Relaxed surfaces of BaKBiUO7 (Ama2)

Miller indices refer to the conventional cell with roughly a = 8.1 Å, b = 10.9 Å, c = 8.2 Å. A slab's termination, or an adsorbate's site, needn't be the most stable one. Unless it was free, the lattice is the bulk crystal's, which may come from another functional.

A (011) slab (4 Ba, 4 Bi, 4 K, 28 O and 4 U atoms), relaxed in r2SCAN with the first 17 atoms held:
44
Lattice="6.6822 0 0 0 8.2268 0 0 0 28.3838" pbc="T T F"
K 4.257 2.057 12.036
O 1.289 6.17 12.011
U 3.843 6.17 12.146
Bi 0.706 0 12.245
Bi 0.706 4.113 12.245
O 2.783 4.18 12.539
O 2.783 8.161 12.539
O 0.321 2.057 12.74
O 4.071 6.17 14.061
O 0.416 0.066 14.322
O 0.416 4.047 14.322
O 4.637 2.057 14.55
U 6.428 2.057 15.232
Ba 3.073 0 15.387
Ba 3.073 4.113 15.387
K 6.208 6.17 15.6
O 1.523 2.057 15.98
O 2.404 0.443 7.947
O 2.404 3.67 7.947
O 6.462 2.057 8.08
U 1.656 2.057 8.85
Ba 4.896 0.133 8.999
Ba 4.896 3.98 8.999
K 1.515 6.17 8.989
O 3.548 2.057 9.719
O 0.747 0.464 10.213
O 0.747 3.649 10.213
O 3.728 6.17 10.2
O 5.381 4.676 11.851
O 5.381 7.664 11.851
O 5.563 0.5 16.576
O 5.563 3.613 16.576
O 2.011 6.17 16.897
O 6.153 6.17 18.491
Bi 5.614 0.065 18.572
Bi 5.614 4.048 18.572
O 3.629 4.549 18.647
O 3.629 7.792 18.647
U 1.999 6.17 18.799
O 0.943 0.025 18.876
O 0.943 4.088 18.876
O 5.254 2.057 19.283
K 2.476 2.057 19.541
O 2.022 6.17 20.584
